Relaxed structures from a DFT study of C2 adsorbed on Ni/Si-terminated NiSi(010) (axes b < a < c)

They can include metastable forms and reference structures, such as a clean host or a free molecule. Learned potentials proposed many of the starting structures, and made any amorphous part.

A slab (C2Ni40Si40), relaxed in rev-vdW-DF2 with the first 32 atoms held:
82
Lattice="11.2008 0 0 -5.6004 10.3126 0 0 0 20" pbc="T T F"
Ni 1.742 0.04 6
Ni 7.342 0.04 6
Si -0.473 0.931 6
Si 5.128 0.931 6
Ni 1.058 2.618 6
Ni 6.659 2.618 6
Si 3.273 3.509 6
Si 8.873 3.509 6
Ni 1.742 5.196 6
Ni 7.343 5.196 6
Si -0.473 6.087 6
Si 5.128 6.087 6
Ni 1.058 7.774 6
Ni 6.659 7.774 6
Si -2.328 8.666 6
Si 3.273 8.666 6
Si 2.328 1.647 7.682
Si 7.928 1.647 7.682
Ni -1.058 2.538 7.682
Ni 4.542 2.538 7.682
Si 0.473 4.225 7.682
Si 6.073 4.225 7.682
Ni -1.742 5.117 7.682
Ni 3.858 5.117 7.682
Si -3.273 6.803 7.682
Si 2.328 6.803 7.682
Ni -1.058 7.695 7.682
Ni 4.542 7.695 7.682
Si 0.473 9.382 7.682
Si 6.073 9.382 7.682
Ni -1.742 10.273 7.682
Ni 3.858 10.273 7.682
Si 8.846 3.513 9.339
Ni 7.338 5.208 9.348
Si -0.471 6.091 9.341
Ni 1.054 7.78 9.339
Si -2.35 8.67 9.335
Si 3.258 8.671 9.337
Ni 1.739 0.051 9.354
Ni 7.352 0.062 9.351
Si 5.12 0.941 9.377
Si -0.465 0.95 9.353
Ni 1.079 2.632 9.401
Ni 6.649 2.631 9.361
Si 3.284 3.528 9.361
Ni 1.746 5.209 9.382
Si 5.13 6.084 9.355
Ni 6.654 7.787 9.364
Si 0.446 9.369 10.938
Si 2.411 1.628 11.041
Ni 4.535 2.55 10.988
Ni -1.097 2.565 11.01
Si 6.079 4.23 11.043
Si 0.422 4.259 11.029
Ni -1.758 5.122 11.015
Si -3.278 6.798 11.045
Ni -1.103 7.663 10.997
Ni 4.528 7.692 10.996
Si 6.027 9.387 11.012
Ni -1.722 10.194 11.031
Ni 3.854 10.284 10.998
Si 7.904 1.654 11.075
Ni 3.881 5.143 11.076
Si 2.324 6.849 11.058
Ni 1.679 0.099 12.526
Ni 1.068 2.665 12.484
Ni 1.76 10.293 12.53
Si -0.434 0.955 12.625
Si 8.724 3.476 12.647
Ni 7.314 5.246 12.597
Ni 1.725 5.263 12.565
Si -0.393 6.083 12.64
Ni 6.648 7.829 12.566
Ni 1.028 7.886 12.646
Ni 6.589 2.615 12.667
Si 3.19 3.553 12.715
Si 5.183 6.106 12.704
Si 3.261 8.622 12.702
Si -2.45 8.696 12.721
Si -0.435 9.875 13.234
C 4.688 2.618 13.274
C 5.147 1.399 13.366

A slab (C2Ni40Si40), relaxed in rev-vdW-DF2 with the first 32 atoms held:
82
Lattice="11.2008 0 0 -5.6004 10.3126 0 0 0 20" pbc="T T F"
Ni 1.742 0.04 6
Ni 7.342 0.04 6
Si -0.473 0.931 6
Si 5.128 0.931 6
Ni 1.058 2.618 6
Ni 6.659 2.618 6
Si 3.273 3.509 6
Si 8.873 3.509 6
Ni 1.742 5.196 6
Ni 7.343 5.196 6
Si -0.473 6.087 6
Si 5.128 6.087 6
Ni 1.058 7.774 6
Ni 6.659 7.774 6
Si -2.328 8.666 6
Si 3.273 8.666 6
Si 2.328 1.647 7.682
Si 7.928 1.647 7.682
Ni -1.058 2.538 7.682
Ni 4.542 2.538 7.682
Si 0.473 4.225 7.682
Si 6.073 4.225 7.682
Ni -1.742 5.117 7.682
Ni 3.858 5.117 7.682
Si -3.273 6.803 7.682
Si 2.328 6.803 7.682
Ni -1.058 7.695 7.682
Ni 4.542 7.695 7.682
Si 0.473 9.382 7.682
Si 6.073 9.382 7.682
Ni -1.742 10.273 7.682
Ni 3.858 10.273 7.682
Ni 1.76 0.043 9.323
Si -0.441 0.942 9.318
Ni 1.035 2.654 9.31
Si 3.26 3.525 9.344
Si 5.172 6.054 9.335
Ni 6.682 7.782 9.343
Si 3.25 8.664 9.319
Ni 7.337 0.045 9.382
Si 5.134 0.916 9.385
Ni 6.647 2.612 9.357
Si 8.872 3.522 9.355
Ni 1.734 5.213 9.381
Ni 7.344 5.187 9.398
Si -0.481 6.134 9.375
Ni 1.048 7.812 9.379
Si -2.312 8.678 9.366
Ni 4.587 7.677 10.915
Ni 3.924 10.246 10.935
Si 2.247 1.641 10.957
Si 7.971 1.629 11.012
Ni -1.08 2.526 11.009
Ni 4.482 2.498 11.001
Ni 3.898 5.103 11.028
Si 2.395 6.82 10.999
Si -5.088 9.406 11.027
Ni -1.742 10.296 11.049
Si 6.085 4.101 11.111
Si 0.44 4.21 11.054
Ni -1.738 5.16 11.053
Si -3.293 6.818 11.058
Ni -1.068 7.78 11.107
Si 0.483 9.489 11.153
Ni 1.737 5.274 12.544
Ni 7.697 0.006 12.636
Ni 0.994 2.613 12.571
Si 8.782 3.494 12.634
Ni 7.322 5.223 12.574
Si -0.346 6.145 12.624
Ni 1.185 7.841 12.551
Ni 6.591 7.838 12.593
Ni 1.817 0.126 12.679
Si -0.443 0.83 12.686
Ni 6.753 2.457 12.704
Si 3.124 3.546 12.651
Si 5.185 6.067 12.664
Si 3.435 8.514 12.703
Si -2.475 8.601 12.722
Si 3.773 1.342 13.111
C 6.439 0.737 13.712
C 5.328 1.269 14.032
